Relaxed structures: I4/mcm CuAl2(211) on P213 CoSi(110)

3 cells of CuAl2(211) on 4 of CoSi(110), with [01-1] along [1-11]; the film is strained by −0.6% and −1.2% in the plane and +1.1% along its normal. The learned potential PET-MAD placed the film on the substrate, for up to three pairs of terminations. DFT then relaxed up to 6 Å on each side of the interface, with the rest of the substrate held and the rest of the film rigid, and the same atoms of each slab alone.

The interface (60 Al, 64 Co, 30 Cu and 64 Si atoms), relaxed in r2SCAN+rVV10:
218
Lattice="4.3759 6.1884 0 -13.1276 6.1884 0 0 0 38.4" pbc="T T F"
Si -10.477 6.063 7.538
Si -6.101 6.063 7.538
Si -1.725 6.063 7.538
Si 2.651 6.063 7.538
Si -7.012 3.649 8.096
Si -2.636 3.649 8.096
Si 1.74 3.649 8.096
Co -8.267 5.526 8.112
Co -3.891 5.526 8.112
Co 0.485 5.526 8.112
Si -7.012 9.838 8.096
Co -8.267 11.714 8.112
Co -4.862 3.165 8.754
Co -0.487 3.165 8.754
Co -9.238 9.353 8.754
Co -4.862 9.353 8.754
Co -2.63 1.526 8.925
Co -11.382 7.715 8.925
Co -7.006 7.715 8.925
Co -2.63 7.715 8.925
Si -0.402 1.011 9.431
Si -9.153 7.2 9.431
Si -4.778 7.2 9.431
Si -0.402 7.2 9.431
Co -10.476 5.308 9.672
Co -6.1 5.308 9.672
Co -1.724 5.308 9.672
Co 2.652 5.308 9.672
Si -8.342 4.651 10.183
Si -3.966 4.651 10.183
Si 0.41 4.651 10.183
Si -8.342 10.839 10.183
Si -6.157 3.07 10.547
Si -1.781 3.07 10.547
Si -10.533 9.258 10.547
Si -6.157 9.258 10.547
Co -3.91 2.43 11.144
Co 0.465 2.43 11.144
Si -11.351 6.781 11.119
Si -6.975 6.781 11.119
Si -2.599 6.781 11.119
Si 1.777 6.781 11.119
Co -8.286 8.618 11.144
Co -3.91 8.618 11.144
Co -9.218 6.191 11.792
Co -4.842 6.191 11.792
Co -0.466 6.191 11.792
Co 3.909 6.191 11.792
Co -7.025 4.641 12.04
Co -2.649 4.641 12.04
Co 1.726 4.641 12.04
Co -7.025 10.829 12.04
Co -1.724 2.203 12.678
Si -4.786 4.063 12.666
Si -0.41 4.063 12.666
Co -10.476 8.391 12.678
Co -6.1 8.391 12.678
Co -1.724 8.391 12.678
Si -9.161 10.252 12.666
Si -4.786 10.252 12.666
Si 0.41 1.547 13.243
Si -8.342 7.736 13.243
Si -3.966 7.736 13.243
Si 0.41 7.736 13.243
Si -10.53 6.188 13.63
Si -6.154 6.188 13.63
Si -1.778 6.188 13.63
Si 2.598 6.188 13.63
Si -6.977 3.674 14.22
Si -2.607 3.671 14.228
Si 1.766 3.673 14.218
Co -8.286 5.548 14.205
Co -3.919 5.544 14.232
Co 0.457 5.547 14.211
Si -6.98 9.853 14.224
Co -8.296 11.73 14.215
Co -4.828 3.101 14.851
Co -0.469 3.095 14.858
Co -9.212 9.283 14.855
Co -4.836 9.286 14.859
Co -2.654 1.541 15.124
Co -11.408 7.73 15.108
Co -7.022 7.731 15.139
Co -2.654 7.733 15.109
Si -0.425 0.959 15.743
Co -10.501 5.282 15.742
Si -9.165 7.161 15.728
Co -6.091 5.312 15.8
Co -1.752 5.291 15.768
Co 2.635 5.292 15.782
Si -4.791 7.155 15.771
Si -0.421 7.166 15.755
Si -8.311 4.678 16.308
Si 0.41 4.669 16.318
Si -8.348 10.828 16.34
Si -3.971 4.66 16.381
Si -6.149 3.142 16.683
Si -1.806 3.077 16.733
Si -10.555 9.3 16.692
Si -6.179 9.252 16.746
Co 0.428 2.456 17.241
Co -3.927 8.662 17.221
Co -3.906 2.451 17.305
Si -11.358 6.749 17.321
Co -8.305 8.626 17.317
Si -2.595 6.746 17.367
Si 1.77 6.745 17.381
Si -6.942 6.766 17.448
Co -9.227 6.198 17.816
Co -0.455 6.22 17.901
Co 3.916 6.156 17.967
Co -4.803 6.218 18.123
Co -2.682 4.624 18.245
Co -7.029 10.806 18.182
Co -7.059 4.63 18.252
Co 1.647 4.606 18.256
Si -4.86 10.301 18.633
Si -0.498 4.117 18.677
Co -1.657 8.43 18.711
Co -10.541 8.447 18.801
Co -1.719 2.147 18.944
Si -9.147 10.23 18.871
Si -4.783 4.078 19.001
Co -6.098 8.367 19.126
Si 0.476 1.537 19.287
Si -8.554 7.584 19.347
Si -3.784 7.968 19.299
Si 0.347 7.688 19.406
Al 2.554 6.032 20.02
Al -6.229 5.921 20.281
Cu -8.167 11.825 20.391
Al -3.356 5.831 20.456
Al 1.237 3.725 20.602
Cu -7.938 3.979 20.583
Al -1.924 3.683 20.78
Al -6.141 10.634 20.857
Al -10.714 7.3 20.977
Al -1.849 8.45 21.079
Al -7.299 8.213 21.258
Cu -2.822 1.471 21.399
Al -0.64 6.068 21.409
Cu -0.267 1.736 21.49
Cu -4.356 3.815 21.549
Al -4.736 8.11 21.523
Al -9.414 10.032 21.504
Cu -8.605 6.061 21.554
Cu -0.294 3.952 22.685
Cu -4.72 5.95 22.679
Cu -9.114 8.048 22.886
Al 1.699 5.512 23.013
Al -12.747 6.02 22.974
Al -8.401 4.025 23.066
Al -4.179 1.971 23.232
Al 1.612 2.522 23.322
Al -2.717 4.569 23.405
Al -2.694 7.35 23.381
Al -7.07 9.689 23.384
Al -7.071 6.591 23.47
Al -1.483 1.931 23.7
Al -5.855 3.96 23.726
Al -10.192 6.042 23.782
Cu -0.699 5.954 24.004
Cu -5.102 8.061 23.956
Cu -9.508 10.162 23.983
Cu 3.257 6.022 25.082
Cu -1.115 8.041 25.211
Cu -5.428 10.115 25.173
Al -0.345 3.907 25.325
Al -4.756 5.984 25.324
Al -9.116 8.069 25.394
Al -3.431 3.283 25.691
Al -7.807 5.346 25.691
Al -12.183 7.409 25.691
Al 0.904 6.622 25.789
Al -3.472 8.685 25.789
Al -7.848 10.748 25.789
Al 2.215 3.916 26.091
Al -2.16 5.979 26.091
Al -6.536 8.042 26.091
Cu -1.448 1.857 26.303
Cu -5.824 3.92 26.303
Cu -10.2 5.983 26.303
Cu -1.8 3.906 27.499
Cu -6.176 5.968 27.499
Cu -10.552 8.031 27.499
Al 3.315 5.975 27.728
Al -1.061 8.038 27.728
Al -5.436 10.101 27.728
Al 0.225 5.314 28.01
Al -4.151 7.377 28.01
Al -8.527 9.44 28.01
Al 0.196 2.445 28.127
Al -4.179 4.508 28.127
Al -8.555 6.571 28.127
Al -2.836 1.816 28.422
Al -7.211 3.879 28.422
Al -11.587 5.942 28.422
Cu 2.222 3.927 28.63
Cu -2.153 5.99 28.63
Cu -6.529 8.052 28.63
Cu 1.867 5.984 29.914
Cu -2.509 8.047 29.914
Cu -6.885 10.11 29.914
Al -2.01 3.927 30.133
Al -6.386 5.99 30.133
Al -10.762 8.053 30.133
Al -0.519 6.596 30.405
Al -4.895 8.659 30.405
Al -9.27 10.722 30.405
Al -0.593 1.356 30.497
Al -4.968 3.419 30.497
Al -9.344 5.481 30.497
Al 0.647 3.937 30.579
Al -3.728 6 30.579
Al -8.104 8.063 30.579
Cu -3.049 1.915 30.936
Cu -7.425 3.978 30.936
Cu -11.801 6.041 30.936

The strained slab of I4/mcm CuAl2(211) alone (60 Al and 30 Cu atoms), relaxed in r2SCAN+rVV10:
90
Lattice="4.3759 6.1884 0 -13.1276 6.1884 0 0 0 24" pbc="T T F"
Cu -3.936 1.93 6.806
Cu -8.313 3.991 6.806
Cu -12.689 6.054 6.806
Al 1.199 4.017 7.153
Al -3.175 6.082 7.155
Al -7.552 8.144 7.154
Al -2.063 3.421 7.325
Al -6.44 5.482 7.326
Al 2.364 6.653 7.296
Al -10.816 7.545 7.326
Al -2.011 8.717 7.297
Al -6.388 10.779 7.296
Al -0.562 6.095 7.608
Al -4.94 8.158 7.609
Al -9.317 10.22 7.609
Cu -0.062 1.972 7.814
Cu -4.436 4.036 7.814
Cu -8.813 6.098 7.814
Cu -0.402 4.013 9.073
Cu -4.778 6.076 9.072
Cu -9.154 8.139 9.072
Al -4.066 1.993 9.301
Al -8.442 4.055 9.301
Al -12.818 6.118 9.301
Al 1.631 5.455 9.616
Al -2.745 7.519 9.617
Al -7.121 9.582 9.616
Al 1.595 2.602 9.73
Al -2.781 4.665 9.73
Al -7.157 6.728 9.73
Al -1.476 1.945 10.009
Al -5.851 4.008 10.009
Al -10.227 6.071 10.009
Cu -0.743 6.08 10.215
Cu -5.119 8.143 10.215
Cu -9.495 10.206 10.215
Cu 3.281 6.042 11.439
Cu -1.095 8.105 11.439
Cu -5.471 10.168 11.439
Al -0.384 3.993 11.635
Al -4.76 6.056 11.635
Al -9.136 8.119 11.635
Al -3.444 3.337 11.959
Al -7.819 5.399 11.959
Al -12.195 7.462 11.959
Al 0.891 6.676 12.057
Al -3.485 8.738 12.057
Al -7.861 10.801 12.057
Al 2.203 3.97 12.359
Al -2.173 6.033 12.359
Al -6.549 8.095 12.359
Cu -1.461 1.911 12.572
Cu -5.837 3.974 12.572
Cu -10.213 6.036 12.572
Cu -1.813 3.959 13.767
Cu -6.189 6.022 13.767
Cu -10.565 8.085 13.767
Al 3.302 6.029 13.996
Al -1.073 8.092 13.996
Al -5.449 10.155 13.996
Al 0.212 5.368 14.278
Al -4.163 7.431 14.278
Al -8.539 9.493 14.278
Al 0.184 2.499 14.395
Al -4.192 4.561 14.395
Al -8.568 6.624 14.395
Al -2.848 1.869 14.69
Al -7.224 3.932 14.69
Al -11.6 5.995 14.69
Cu 2.209 3.98 14.898
Cu -2.166 6.043 14.898
Cu -6.542 8.106 14.898
Cu 1.854 6.038 16.182
Cu -2.522 8.101 16.182
Cu -6.898 10.164 16.182
Al -2.023 3.981 16.401
Al -6.399 6.044 16.401
Al -10.775 8.107 16.401
Al -0.532 6.65 16.673
Al -4.907 8.713 16.673
Al -9.283 10.775 16.673
Al -0.605 1.409 16.765
Al -4.981 3.472 16.765
Al 0.635 3.991 16.848
Al -9.357 5.535 16.765
Al -3.741 6.054 16.848
Al -8.117 8.117 16.848
Cu -3.062 1.969 17.204
Cu -7.438 4.031 17.204
Cu -11.813 6.094 17.204
